Relaxed structures from a DFT study of a vacancy of O at the 180° domain wall on (100) in polar orthorhombic (Pca21) ZrO2

They can include metastable forms and reference structures, such as a clean host or a free molecule. Learned potentials proposed many of the starting structures, and made any amorphous part.

The defect with the wall at one place (O127Zr64, charge +2), relaxed in r2SCAN+rVV10:
191
Lattice="5.0826 5.0604 0 -5.0826 5.0604 0 -0.0706 -0.079 42.0612" pbc="T T T"
Zr 0.088 4.958 0.183
Zr 0.088 10.02 0.184
O -2.81 5.82 0.599
O 2.274 5.82 0.599
O -1.249 3.44 1.258
O -1.249 8.5 1.258
O 1.29 3.618 1.365
O 1.291 8.678 1.365
O -0.473 0.789 1.954
O -0.474 5.85 1.953
Zr -2.439 4.926 2.47
Zr 2.644 4.926 2.47
Zr 0.059 2.58 2.802
Zr 0.059 7.64 2.801
O -3.112 6.672 3.258
O 1.971 6.672 3.258
O -1.191 3.964 3.869
O 3.892 3.963 3.869
O -3.737 3.942 4.013
O 1.345 3.942 4.013
O -0.61 1.589 4.555
O -0.61 6.649 4.554
Zr -2.472 2.574 5.089
Zr -2.472 7.635 5.089
Zr 0.069 4.926 5.423
Zr 0.069 9.986 5.423
O -3.16 5.916 5.928
O 1.923 5.917 5.928
O -1.201 3.549 6.482
O -1.201 8.609 6.482
O 1.34 3.554 6.656
O 1.34 8.615 6.656
O -0.626 0.856 7.193
O -0.626 5.917 7.193
Zr -2.478 4.927 7.718
Zr 2.605 4.927 7.718
Zr 0.06 2.572 8.047
Zr 0.06 7.633 8.047
O -3.173 6.639 8.576
O 1.91 6.639 8.576
O -1.209 3.942 9.115
O 3.873 3.942 9.115
O -3.751 3.947 9.291
O 1.331 3.947 9.291
O -0.632 1.581 9.839
O -0.632 6.641 9.839
Zr -2.489 2.568 10.345
Zr -2.489 7.628 10.345
Zr 0.054 4.922 10.675
Zr 0.054 9.982 10.675
O -3.173 5.91 11.214
O 1.909 5.91 11.214
O -1.219 3.554 11.754
O -1.219 8.614 11.755
O 1.322 3.54 11.916
O 1.322 8.601 11.916
O -0.622 0.84 12.501
O -0.622 5.9 12.501
Zr -2.497 4.922 12.97
Zr 2.585 4.922 12.971
Zr 0.05 2.576 13.3
Zr 0.05 7.636 13.301
O -3.145 6.67 13.827
O 1.938 6.67 13.826
O -1.241 3.918 14.402
O 3.841 3.919 14.403
O -3.784 3.977 14.521
O 1.298 3.978 14.519
O -0.525 1.631 15.193
O -0.525 6.692 15.192
Zr -2.514 2.554 15.587
Zr 2.569 2.554 15.587
Zr 0.051 4.9 15.91
Zr 0.052 9.96 15.911
O -2.858 5.761 16.356
O 2.222 5.761 16.355
O 1.208 3.328 17.09
O -1.334 3.649 17.099
O 1.208 8.388 17.094
O -1.335 8.71 17.103
O 0.199 0.692 17.846
O 0.198 5.754 17.846
Zr -2.737 4.889 18.204
Zr 2.345 4.89 18.203
Zr -0.154 2.547 18.525
Zr -0.154 7.607 18.527
O -2.146 6.672 19.023
O 2.937 6.674 19.019
O -3.965 3.955 19.67
O 1.116 3.954 19.658
O -1.427 3.921 19.791
O 3.654 3.913 19.8
O 0.471 1.595 20.384
O 0.473 6.663 20.388
Zr 2.364 2.557 20.813
Zr 2.37 7.613 20.814
Zr -0.164 4.906 21.145
Zr 4.918 4.893 21.146
O -2.036 5.905 21.735
O 3.045 5.889 21.719
O 1.102 3.546 22.251
O 1.104 8.589 22.29
O -1.444 3.524 22.411
O -1.437 8.581 22.463
O 0.525 0.821 22.995
O 0.497 5.896 23.039
Zr -2.713 4.912 23.431
Zr 2.372 4.916 23.453
Zr -0.163 2.539 23.741
Zr -0.167 7.633 23.816
O 3.085 6.594 24.391
O -1.987 6.588 24.468
O 1.1 3.89 24.85
O -3.993 3.945 24.935
O -1.471 3.909 24.989
O 3.623 3.933 25.108
O 0.528 1.614 25.649
O 0.573 6.623 25.731
Zr 2.363 2.59 26.133
Zr 2.395 7.599 26.113
Zr -0.25 4.874 26.248
Zr 4.924 4.929 26.433
O -1.799 6.022 27.098
O 3.079 5.953 27.079
O -1.419 3.572 27.638
O 1.083 3.936 27.557
O 1.103 8.57 27.59
O -1.445 8.657 27.729
O 0.694 0.94 28.16
Zr -2.625 4.954 28.763
Zr 2.518 4.943 28.876
Zr -0.078 2.61 29.058
Zr -0.159 7.799 29.158
O -1.881 6.65 29.645
O 3.253 6.662 29.608
O 1.216 3.899 30.133
O -3.91 3.976 30.19
O -1.347 3.969 30.276
O 3.746 3.967 30.328
O 0.769 6.438 30.401
O 0.627 1.586 30.819
Zr 2.434 2.543 31.446
Zr -2.58 2.596 31.39
Zr -0.056 4.926 31.709
Zr -0.051 10.039 31.785
O -1.877 5.921 32.216
O 3.169 5.936 32.207
O 1.194 8.597 32.746
O 1.179 3.571 32.767
O -1.333 3.559 32.899
O -1.355 8.639 32.936
O 0.649 5.996 33.333
O 0.668 0.893 33.454
Zr -2.593 4.918 34.048
Zr 2.465 4.941 34.039
Zr -0.077 2.583 34.386
Zr -0.082 7.646 34.37
O -1.92 6.642 34.841
O 3.161 6.656 34.836
O -3.899 3.965 35.384
O 1.179 3.975 35.382
O -1.354 3.951 35.555
O 3.725 3.953 35.559
O 0.604 1.593 36.1
O 0.615 6.631 36.064
Zr -2.629 2.585 36.673
Zr 2.456 2.588 36.673
Zr -0.089 4.942 37.014
Zr -0.092 10.001 37.008
O -1.954 5.92 37.475
O 3.124 5.917 37.473
O 1.174 3.561 38.028
O 1.171 8.617 38.024
O -1.372 3.553 38.172
O -1.372 8.614 38.175
O 0.542 0.838 38.771
O 0.546 5.906 38.763
Zr -2.623 4.926 39.299
Zr 2.461 4.926 39.3
Zr -0.134 2.581 39.628
Zr -0.134 7.644 39.63
O -2.109 6.727 40.077
O 2.974 6.728 40.077
O -3.852 3.883 40.678
O 1.231 3.883 40.677
O -1.309 4.076 40.781
O 3.773 4.075 40.782
O 0.212 1.682 41.439
O 0.213 6.74 41.436
Zr -2.653 2.541 41.918
Zr 2.429 2.541 41.918

The defect with the wall at one place (O127Zr64, charge +2), relaxed in r2SCAN+rVV10:
191
Lattice="5.0826 5.0604 0 -5.0826 5.0604 0 -0.0706 -0.079 42.0612" pbc="T T T"
Zr -4.96 4.943 0.143
Zr 0.121 4.943 0.142
O -2.727 5.806 0.628
O 2.349 5.808 0.631
O -1.213 3.41 1.282
O -1.213 8.469 1.287
O 1.329 3.603 1.385
O 1.329 8.665 1.39
O -0.408 0.757 1.992
O -0.406 5.818 1.994
Zr -2.381 4.904 2.432
Zr 2.7 4.902 2.432
Zr 0.109 2.559 2.76
Zr 0.109 7.618 2.763
O -3.051 6.647 3.299
O 2.032 6.645 3.303
O -1.135 3.932 3.885
O 3.946 3.933 3.896
O -3.679 3.925 4.043
O 1.401 3.934 4.033
O -0.544 1.564 4.599
O -0.546 6.632 4.604
Zr -2.408 2.55 5.051
Zr -2.414 7.607 5.051
Zr 0.129 4.902 5.387
Zr 0.129 9.95 5.388
O -3.1 5.896 5.977
O 1.982 5.912 5.994
O -1.137 3.543 6.485
O -1.139 8.587 6.524
O 1.408 3.519 6.653
O 1.402 8.577 6.705
O -0.571 0.822 7.231
O -0.543 5.896 7.276
Zr -2.41 4.912 7.695
Zr 2.676 4.908 7.673
Zr 0.127 2.533 7.982
Zr 0.131 7.628 8.056
O -3.128 6.586 8.639
O 1.944 6.579 8.716
O -1.136 3.884 9.089
O 1.435 3.903 9.231
O 3.958 3.939 9.174
O -3.659 3.927 9.351
O -0.569 1.607 9.889
O -0.613 6.615 9.97
Zr -2.4 2.583 10.376
Zr -2.432 7.593 10.355
Zr 0.213 4.87 10.489
Zr -4.96 4.924 10.674
O -3.117 5.949 11.323
O 1.757 6.019 11.344
O -1.12 3.931 11.797
O -1.139 8.566 11.83
O 1.382 3.567 11.881
O 1.408 8.653 11.973
O -0.734 0.937 12.4
Zr 2.587 4.949 13.006
Zr -2.555 4.939 13.12
Zr 0.04 2.605 13.299
Zr 0.122 7.793 13.399
O 1.842 6.643 13.889
O -3.293 6.655 13.852
O -1.253 3.893 14.374
O 3.872 3.97 14.431
O 1.31 3.962 14.52
O -3.783 3.96 14.571
O -0.809 6.43 14.639
O -0.668 1.578 15.059
Zr 2.542 2.589 15.632
Zr -2.471 2.536 15.689
Zr 0.017 4.92 15.951
Zr 0.012 10.033 16.026
O -3.212 5.932 16.451
O 1.834 5.918 16.461
O -1.218 3.566 17.008
O -1.233 8.592 16.987
O 1.295 3.555 17.145
O 1.316 8.636 17.183
O -0.695 5.993 17.57
O -0.715 0.89 17.691
Zr -2.504 4.936 18.283
Zr 2.553 4.912 18.292
Zr 0.035 2.576 18.627
Zr 0.04 7.64 18.611
O -3.211 6.645 19.081
O 1.871 6.631 19.087
O -1.218 3.968 19.623
O 3.859 3.959 19.625
O -3.765 3.94 19.81
O 1.314 3.939 19.806
O -0.658 1.581 20.33
O -0.67 6.618 20.294
Zr -2.5 2.579 20.92
Zr 2.587 2.575 20.92
Zr -5.032 4.936 21.248
Zr 0.048 4.937 21.253
O -3.183 5.919 21.721
O 1.895 5.923 21.722
O -1.212 3.551 22.265
O -1.209 8.607 22.261
O 1.328 3.561 22.444
O 1.327 8.622 22.447
O -0.636 0.863 22.976
O -0.639 5.931 22.968
Zr 2.599 4.923 23.55
Zr -2.485 4.923 23.551
Zr 0.067 2.568 23.88
Zr 0.067 7.631 23.881
O -3.159 6.649 24.356
O 1.924 6.648 24.357
O -1.198 3.949 24.905
O 3.884 3.948 24.906
O -3.742 3.945 25.075
O 1.341 3.946 25.074
O -0.599 1.589 25.64
O -0.599 6.648 25.638
Zr -2.469 2.575 26.178
Zr -2.47 7.636 26.177
Zr -4.999 4.925 26.509
Zr 0.084 4.924 26.508
O -3.105 5.879 26.972
O 1.978 5.879 26.972
O -1.2 3.567 27.551
O -1.2 8.627 27.55
O 1.339 3.521 27.681
O 1.339 8.582 27.681
O -0.479 0.802 28.337
O -0.479 5.863 28.336
Zr -2.467 4.932 28.794
Zr 2.616 4.932 28.794
Zr 0.112 2.588 29.118
Zr 0.112 7.648 29.118
O -2.814 6.788 29.502
O 2.269 6.788 29.502
O -1.279 3.831 30.247
O 3.804 3.831 30.247
O -3.821 4.152 30.253
O 1.262 4.152 30.253
O 0.25 1.724 30.995
O 0.25 6.784 30.995
Zr -2.665 2.582 31.408
Zr 2.418 2.582 31.408
Zr -0.092 4.928 31.732
Zr -0.092 9.989 31.732
O -2.083 5.852 32.156
O 3 5.852 32.156
O 1.184 3.509 32.824
O 1.184 8.57 32.824
O -1.358 3.56 32.942
O -1.358 8.62 32.942
O 0.542 0.809 33.526
O 0.542 5.869 33.526
Zr -2.643 4.91 34.016
Zr 2.439 4.91 34.016
Zr -0.094 2.565 34.348
Zr -0.094 7.625 34.348
O -1.972 6.645 34.846
O 3.111 6.645 34.846
O -3.904 3.938 35.43
O 1.179 3.938 35.43
O -1.364 3.938 35.581
O 3.719 3.938 35.581
O 0.581 1.58 36.148
O 0.581 6.641 36.148
Zr -2.632 2.559 36.638
Zr 2.451 2.559 36.638
Zr -0.083 4.908 36.974
Zr -0.083 9.968 36.974
O -1.954 5.892 37.502
O 3.128 5.893 37.502
O 1.188 3.54 38.061
O 1.188 8.6 38.061
O -1.359 3.519 38.196
O -1.359 8.58 38.196
O 0.559 0.808 38.81
O 0.56 5.869 38.81
Zr -2.604 4.906 39.259
Zr 2.478 4.906 39.259
Zr -0.101 2.56 39.592
Zr -0.102 7.62 39.592
O -2.067 6.695 40.109
O 3.017 6.694 40.111
O -3.827 3.867 40.704
O 1.256 3.868 40.704
O -1.288 4.044 40.807
O 3.795 4.044 40.809
O 0.278 1.663 41.468
O 0.274 6.725 41.469
Zr -2.617 2.528 41.878
Zr 2.467 2.528 41.878

The defect with the wall at one place (O127Zr64, charge +2), relaxed in r2SCAN+rVV10:
191
Lattice="5.0826 5.0604 0 -5.0826 5.0604 0 -0.0706 -0.079 42.0612" pbc="T T T"
Zr 0.075 4.957 0.172
Zr 0.075 10.017 0.172
O -2.809 5.817 0.61
O 2.273 5.817 0.61
O -1.263 3.432 1.269
O -1.263 8.493 1.269
O 1.277 3.616 1.375
O 1.277 8.676 1.375
O -0.478 0.781 1.968
O -0.478 5.841 1.968
Zr -2.447 4.921 2.459
Zr 2.635 4.921 2.459
Zr 0.048 2.576 2.789
Zr 0.048 7.636 2.789
O -3.12 6.667 3.273
O 1.963 6.667 3.273
O -1.202 3.956 3.877
O 3.881 3.956 3.877
O -3.748 3.94 4.022
O 1.335 3.94 4.022
O -0.617 1.586 4.571
O -0.617 6.646 4.571
Zr -2.482 2.568 5.077
Zr -2.482 7.628 5.077
Zr 0.058 4.919 5.411
Zr 0.058 9.98 5.411
O -3.17 5.913 5.944
O 1.913 5.912 5.944
O -1.212 3.547 6.491
O -1.212 8.608 6.492
O 1.329 3.546 6.664
O 1.329 8.606 6.665
O -0.635 0.849 7.21
O -0.635 5.91 7.21
Zr -2.488 4.924 7.706
Zr 2.595 4.923 7.706
Zr 0.048 2.569 8.035
Zr 0.048 7.63 8.036
O -3.184 6.633 8.592
O 1.899 6.634 8.592
O -1.222 3.934 9.125
O 3.861 3.935 9.127
O -3.763 3.946 9.3
O 1.32 3.946 9.298
O -0.641 1.578 9.857
O -0.641 6.638 9.857
Zr -2.5 2.562 10.333
Zr -2.5 7.622 10.333
Zr 0.041 4.914 10.662
Zr 0.042 9.976 10.666
O -3.183 5.906 11.231
O 1.896 5.906 11.229
O -1.232 3.552 11.765
O -1.232 8.612 11.768
O 1.308 3.53 11.921
O 1.31 8.593 11.926
O -0.632 0.834 12.521
O -0.632 5.894 12.519
Zr -2.508 4.918 12.96
Zr 2.571 4.92 12.958
Zr 0.035 2.576 13.292
Zr 0.039 7.631 13.29
O -3.161 6.663 13.846
O 1.93 6.669 13.839
O -1.253 3.911 14.415
O 3.829 3.916 14.419
O -3.795 3.975 14.536
O 1.282 3.982 14.522
O -0.543 1.619 15.221
O -0.531 6.693 15.208
Zr -2.529 2.546 15.583
Zr 2.557 2.556 15.572
Zr 0.033 4.9 15.908
Zr 0.034 9.944 15.901
O -2.859 5.768 16.375
O 2.194 5.753 16.371
O 1.194 3.317 17.077
O -1.348 3.648 17.096
O 1.198 8.38 17.123
O -1.343 8.692 17.132
O 0.201 0.663 17.867
O 0.175 5.76 17.895
Zr -2.764 4.893 18.192
Zr 2.335 4.882 18.201
Zr -0.163 2.522 18.485
Zr -0.166 7.619 18.561
O 2.931 6.643 19.04
O -2.141 6.65 19.117
O 1.104 3.918 19.617
O -1.466 3.882 19.717
O -3.982 3.968 19.714
O 3.634 3.913 19.835
O 0.449 1.654 20.414
O 0.503 6.65 20.496
Zr 2.377 7.593 20.845
Zr 2.341 2.596 20.862
Zr -0.262 4.859 20.98
Zr 4.919 4.922 21.169
O 3.04 5.928 21.781
O -1.886 5.981 21.77
O 1.075 3.92 22.299
O 1.105 8.556 22.339
O -1.422 3.567 22.371
O -1.444 8.643 22.456
O 0.651 0.913 22.912
Zr -2.639 4.948 23.49
Zr 2.518 4.93 23.597
Zr -0.087 2.608 23.793
Zr -0.154 7.802 23.898
O 3.228 6.66 24.327
O -1.886 6.646 24.351
O 1.212 3.908 24.866
O -3.911 3.983 24.931
O -1.351 3.961 25.01
O 3.743 3.964 25.06
O 0.75 6.453 25.163
O 0.619 1.591 25.553
Zr -2.585 2.591 26.124
Zr 2.431 2.542 26.174
Zr -0.059 4.921 26.443
Zr -0.051 10.037 26.52
O -1.882 5.92 26.943
O 3.17 5.935 26.939
O 1.181 3.565 27.499
O 1.193 8.593 27.482
O -1.335 3.56 27.638
O -1.355 8.638 27.671
O 0.65 5.989 28.068
O 0.672 0.89 28.184
Zr -2.593 4.916 28.783
Zr 2.464 4.939 28.773
Zr -0.074 2.58 29.117
Zr -0.078 7.642 29.102
O -1.91 6.635 29.575
O 3.171 6.648 29.571
O -3.897 3.963 30.117
O 1.18 3.972 30.114
O -1.353 3.942 30.298
O 3.726 3.943 30.3
O 0.621 1.584 30.819
O 0.632 6.623 30.785
Zr -2.624 2.579 31.411
Zr 2.462 2.582 31.41
Zr -0.085 4.941 31.743
Zr -0.087 10 31.738
O -1.929 5.928 32.213
O 3.149 5.925 32.212
O 1.176 3.555 32.755
O 1.173 8.612 32.752
O -1.365 3.567 32.937
O -1.365 8.628 32.939
O 0.605 0.87 33.46
O 0.608 5.937 33.453
Zr -2.635 4.928 34.041
Zr 2.45 4.928 34.042
Zr -0.101 2.572 34.369
Zr -0.101 7.635 34.37
O -1.95 6.647 34.851
O 3.133 6.648 34.851
O -3.919 3.953 35.395
O 1.163 3.954 35.394
O -1.377 3.948 35.571
O 3.706 3.948 35.572
O 0.583 1.583 36.112
O 0.584 6.642 36.11
Zr -2.647 2.58 36.667
Zr 2.435 2.58 36.667
Zr -0.109 4.932 37.001
Zr -0.109 9.993 37.002
O -1.974 5.912 37.489
O 3.109 5.912 37.489
O 1.157 3.557 38.039
O 1.157 8.617 38.039
O -1.389 3.545 38.186
O -1.389 8.605 38.187
O 0.528 0.833 38.786
O 0.528 5.893 38.786
Zr -2.639 4.921 39.29
Zr 2.444 4.921 39.29
Zr -0.146 2.576 39.62
Zr -0.146 7.637 39.619
O -2.117 6.719 40.092
O 2.965 6.719 40.092
O -3.867 3.88 40.688
O 1.215 3.88 40.688
O -1.326 4.067 40.794
O 3.756 4.067 40.794
O 0.21 1.678 41.451
O 0.21 6.739 41.451
Zr -2.666 2.539 41.907
Zr 2.417 2.539 41.907

The defect with the wall at one place (O127Zr64, charge +2), relaxed in r2SCAN+rVV10:
191
Lattice="5.0826 5.0604 0 -5.0826 5.0604 0 -0.0706 -0.079 42.0612" pbc="T T T"
Zr 0.074 4.959 0.171
Zr 0.074 10.019 0.171
O -2.81 5.819 0.61
O 2.273 5.819 0.61
O -1.263 3.434 1.267
O -1.263 8.494 1.267
O 1.277 3.618 1.374
O 1.277 8.678 1.374
O -0.479 0.782 1.967
O -0.479 5.843 1.967
Zr -2.446 4.922 2.458
Zr 2.636 4.922 2.458
Zr 0.049 2.576 2.788
Zr 0.049 7.637 2.788
O -3.12 6.667 3.272
O 1.963 6.667 3.272
O -1.2 3.955 3.876
O 3.882 3.955 3.876
O -3.746 3.939 4.022
O 1.337 3.939 4.022
O -0.617 1.584 4.569
O -0.617 6.644 4.569
Zr -2.479 2.566 5.076
Zr -2.48 7.626 5.076
Zr 0.061 4.918 5.409
Zr 0.061 9.979 5.41
O -3.168 5.912 5.944
O 1.914 5.912 5.944
O -1.208 3.545 6.489
O -1.208 8.605 6.489
O 1.333 3.544 6.666
O 1.333 8.605 6.666
O -0.635 0.848 7.207
O -0.635 5.908 7.207
Zr -2.483 4.92 7.706
Zr 2.599 4.92 7.706
Zr 0.053 2.564 8.034
Zr 0.053 7.625 8.035
O -3.184 6.626 8.595
O 1.899 6.626 8.595
O -1.216 3.928 9.122
O 3.867 3.929 9.124
O -3.756 3.938 9.306
O 1.327 3.939 9.304
O -0.643 1.567 9.85
O -0.643 6.628 9.85
Zr -2.493 2.554 10.335
Zr -2.493 7.614 10.336
Zr 0.045 4.909 10.663
Zr 0.046 9.971 10.665
O -3.189 5.906 11.239
O 1.892 5.907 11.239
O -1.223 3.546 11.761
O -1.223 8.605 11.764
O 1.317 3.527 11.937
O 1.318 8.589 11.942
O -0.646 0.838 12.501
O -0.644 5.899 12.502
Zr -2.5 4.913 12.965
Zr 2.58 4.914 12.962
Zr 0.04 2.559 13.295
Zr 0.043 7.619 13.296
O -3.187 6.626 13.876
O 1.896 6.628 13.876
O -1.232 3.914 14.402
O 3.849 3.915 14.409
O -3.773 3.941 14.572
O 1.307 3.948 14.557
O -0.633 1.571 15.173
O -0.633 6.633 15.175
Zr -2.507 2.551 15.597
Zr -2.508 7.614 15.589
Zr 0.04 4.894 15.923
Zr 0.03 9.942 15.927
O -3.172 5.875 16.493
O 1.925 5.864 16.489
O -1.251 3.571 17.041
O 1.295 3.488 17.142
O -1.244 8.598 17.071
O 1.281 8.55 17.186
O -0.543 0.758 17.875
O -0.541 5.84 17.924
Zr -2.547 4.936 18.213
Zr 2.558 4.913 18.209
Zr 0.056 2.554 18.503
Zr 0.055 7.636 18.582
O -2.892 6.775 19.043
O 2.158 6.752 19.021
O -1.38 3.772 19.676
O 1.187 4.129 19.676
O 3.733 3.791 19.786
O -3.895 4.156 19.77
O 0.171 1.793 20.525
O 0.279 6.744 20.678
Zr 2.292 2.631 20.878
Zr 2.329 7.609 20.879
Zr -0.257 4.846 20.997
Zr 4.936 4.957 21.173
O -2.093 5.907 21.631
O 2.934 5.892 21.731
O 1.081 3.864 22.321
O -1.412 3.613 22.396
O 1.129 8.562 22.366
O -1.423 8.659 22.439
O 0.57 0.878 22.954
Zr -2.663 4.961 23.484
Zr 2.526 4.924 23.583
Zr -0.102 2.62 23.805
Zr -0.141 7.821 23.896
O -1.889 6.663 24.291
O 3.188 6.676 24.305
O 1.209 3.938 24.868
O -3.909 4.005 24.943
O -1.356 3.963 25.021
O 3.745 3.971 25.058
O 0.717 6.491 25.206
O 0.615 1.611 25.56
Zr -2.595 2.601 26.126
Zr 2.43 2.559 26.167
Zr -0.064 4.93 26.447
Zr -0.053 10.047 26.525
O -1.895 5.933 26.928
O 3.167 5.944 26.937
O 1.183 3.567 27.498
O 1.189 8.599 27.489
O -1.339 3.574 27.647
O -1.357 8.647 27.669
O 0.641 5.988 28.082
O 0.663 0.894 28.19
Zr -2.598 4.924 28.786
Zr 2.462 4.945 28.774
Zr -0.078 2.589 29.119
Zr -0.081 7.65 29.104
O -1.915 6.643 29.573
O 3.166 6.655 29.572
O -3.899 3.971 30.12
O 1.177 3.979 30.115
O -1.356 3.948 30.301
O 3.723 3.95 30.301
O 0.616 1.592 30.822
O 0.626 6.633 30.79
Zr -2.628 2.585 31.413
Zr 2.458 2.589 31.411
Zr -0.088 4.948 31.744
Zr -0.09 10.007 31.739
O -1.933 5.935 32.214
O 3.145 5.931 32.213
O 1.172 3.561 32.756
O 1.17 8.618 32.754
O -1.368 3.573 32.938
O -1.368 8.633 32.94
O 0.602 0.876 33.462
O 0.605 5.942 33.455
Zr -2.638 4.934 34.042
Zr 2.446 4.933 34.042
Zr -0.104 2.578 34.37
Zr -0.104 7.641 34.371
O -1.953 6.653 34.852
O 3.13 6.653 34.852
O -3.922 3.959 35.396
O 1.16 3.959 35.395
O -1.38 3.954 35.572
O 3.703 3.954 35.573
O 0.58 1.588 36.113
O 0.58 6.647 36.111
Zr -2.65 2.584 36.667
Zr 2.432 2.584 36.667
Zr -0.111 4.936 37.001
Zr -0.111 9.997 37.002
O -1.976 5.916 37.489
O 3.107 5.916 37.489
O 1.154 3.561 38.039
O 1.154 8.621 38.039
O -1.391 3.549 38.186
O -1.391 8.609 38.187
O 0.526 0.836 38.786
O 0.526 5.897 38.786
Zr -2.64 4.925 39.29
Zr 2.442 4.925 39.29
Zr -0.148 2.58 39.619
Zr -0.148 7.64 39.619
O -2.119 6.722 40.091
O 2.964 6.723 40.091
O -3.868 3.882 40.688
O 1.214 3.882 40.688
O -1.327 4.071 40.793
O 3.755 4.071 40.794
O 0.209 1.681 41.45
O 0.209 6.741 41.45
Zr -2.666 2.541 41.906
Zr 2.416 2.541 41.906

The defect with the wall at one place (O127Zr64, charge +2), relaxed in r2SCAN+rVV10:
191
Lattice="5.0826 5.0604 0 -5.0826 5.0604 0 -0.0706 -0.079 42.0612" pbc="T T T"
Zr 0.086 4.958 0.172
Zr 0.086 10.018 0.171
O -2.801 5.817 0.611
O 2.282 5.817 0.611
O -1.254 3.431 1.268
O -1.254 8.492 1.268
O 1.286 3.616 1.375
O 1.287 8.676 1.375
O -0.47 0.78 1.968
O -0.47 5.84 1.968
Zr -2.438 4.919 2.458
Zr 2.645 4.919 2.458
Zr 0.056 2.574 2.788
Zr 0.056 7.634 2.788
O -3.113 6.663 3.273
O 1.97 6.663 3.273
O -1.194 3.952 3.876
O 3.889 3.952 3.876
O -3.739 3.936 4.024
O 1.343 3.936 4.024
O -0.611 1.581 4.569
O -0.611 6.641 4.569
Zr -2.474 2.562 5.076
Zr -2.474 7.622 5.076
Zr 0.065 4.915 5.41
Zr 0.065 9.975 5.41
O -3.165 5.909 5.945
O 1.917 5.909 5.945
O -1.205 3.541 6.489
O -1.205 8.602 6.489
O 1.336 3.541 6.668
O 1.336 8.601 6.668
O -0.633 0.844 7.206
O -0.633 5.905 7.206
Zr -2.481 4.916 7.707
Zr 2.601 4.916 7.707
Zr 0.053 2.561 8.034
Zr 0.053 7.621 8.034
O -3.186 6.619 8.596
O 1.896 6.619 8.597
O -1.216 3.924 9.122
O 3.866 3.924 9.122
O -3.756 3.932 9.309
O 1.327 3.932 9.309
O -0.649 1.562 9.846
O -0.649 6.622 9.846
Zr -2.495 2.549 10.336
Zr -2.495 7.609 10.336
Zr 0.042 4.907 10.663
Zr 0.042 9.967 10.663
O -3.2 5.907 11.242
O 1.881 5.909 11.245
O -1.227 3.543 11.758
O -1.227 8.603 11.758
O 1.314 3.528 11.948
O 1.315 8.588 11.949
O -0.663 0.841 12.49
O -0.662 5.9 12.49
Zr -2.506 4.91 12.966
Zr 2.576 4.91 12.966
Zr 0.03 2.555 13.294
Zr 0.031 7.613 13.293
O -3.215 6.61 13.885
O 1.867 6.606 13.893
O -1.24 3.908 14.397
O 3.842 3.908 14.397
O -3.781 3.93 14.586
O 1.302 3.935 14.586
O -0.673 1.548 15.142
O -0.672 6.614 15.142
Zr -2.519 2.541 15.598
Zr -2.52 7.6 15.594
Zr 0.02 4.899 15.928
Zr 0.02 9.951 15.924
O -3.224 5.896 16.528
O 1.855 5.911 16.557
O -1.25 3.546 17.029
O -1.25 8.599 17.034
O 1.286 3.505 17.204
O 1.293 8.563 17.221
O -0.679 0.828 17.813
O -0.678 5.884 17.827
Zr -2.536 4.909 18.229
Zr 2.564 4.887 18.228
Zr 0.015 2.55 18.54
Zr 0.021 7.615 18.576
O -3.28 6.602 19.174
O 1.842 6.553 19.269
O -1.269 3.858 19.662
O 3.842 3.889 19.66
O -3.772 3.917 19.799
O 1.299 3.932 19.789
O -0.751 1.589 20.613
O -0.605 6.671 20.554
Zr -2.592 2.549 20.904
Zr -2.5 7.611 20.885
Zr 0.034 4.827 21.08
Zr -4.938 4.953 21.17
O -2.936 5.775 21.602
O 1.586 5.946 22.034
O 1.228 3.369 22.348
O 3.765 3.814 22.308
O -1.275 3.858 22.404
O 1.241 8.472 22.391
O 0.258 0.69 23.141
Zr -2.73 4.981 23.527
Zr 2.497 4.902 23.56
Zr -0.093 2.575 23.817
Zr -0.064 7.803 23.863
O -1.818 6.68 24.08
O 3.093 6.719 24.217
O 1.219 4.003 24.866
O -1.335 3.93 25.047
O -3.881 4.005 24.968
O 3.78 3.92 25.052
O 0.662 6.576 25.329
O 0.695 1.614 25.542
Zr -2.595 2.601 26.129
Zr 2.471 2.603 26.164
Zr -0.059 4.941 26.447
Zr -0.034 10.04 26.511
O -1.895 5.949 26.88
O 3.19 5.939 26.901
O 1.213 3.566 27.486
O 1.207 8.607 27.499
O -1.325 3.594 27.663
O -1.332 8.66 27.675
O 0.653 5.975 28.111
O 0.666 0.897 28.182
Zr -2.589 4.932 28.784
Zr 2.479 4.951 28.775
Zr -0.061 2.595 29.114
Zr -0.058 7.651 29.106
O -1.901 6.652 29.56
O 3.179 6.662 29.563
O -3.878 3.979 30.121
O 1.199 3.982 30.112
O -1.338 3.953 30.305
O 3.743 3.954 30.303
O 0.632 1.597 30.818
O 0.642 6.643 30.799
Zr -2.608 2.592 31.414
Zr 2.475 2.594 31.409
Zr -0.07 4.953 31.742
Zr -0.072 10.012 31.739
O -1.917 5.939 32.21
O 3.163 5.936 32.211
O 1.191 3.565 32.754
O 1.189 8.623 32.755
O -1.35 3.578 32.94
O -1.35 8.638 32.94
O 0.619 0.88 33.462
O 0.621 5.944 33.458
Zr -2.621 4.937 34.042
Zr 2.463 4.936 34.042
Zr -0.087 2.581 34.37
Zr -0.087 7.643 34.371
O -1.936 6.656 34.852
O 3.147 6.656 34.852
O -3.905 3.961 35.396
O 1.177 3.961 35.395
O -1.363 3.956 35.573
O 3.719 3.956 35.573
O 0.596 1.59 36.114
O 0.596 6.649 36.112
Zr -2.634 2.586 36.667
Zr 2.448 2.586 36.667
Zr -0.096 4.939 37.001
Zr -0.096 9.999 37.002
O -1.961 5.918 37.49
O 3.122 5.918 37.49
O 1.169 3.562 38.039
O 1.169 8.622 38.039
O -1.376 3.55 38.187
O -1.376 8.61 38.187
O 0.54 0.837 38.788
O 0.54 5.897 38.787
Zr -2.627 4.925 39.29
Zr 2.456 4.925 39.29
Zr -0.135 2.58 39.619
Zr -0.135 7.641 39.619
O -2.105 6.722 40.092
O 2.977 6.722 40.092
O -3.856 3.882 40.688
O 1.227 3.882 40.688
O -1.315 4.07 40.794
O 3.767 4.07 40.794
O 0.221 1.68 41.451
O 0.222 6.741 41.451
Zr -2.656 2.539 41.907
Zr 2.427 2.539 41.907
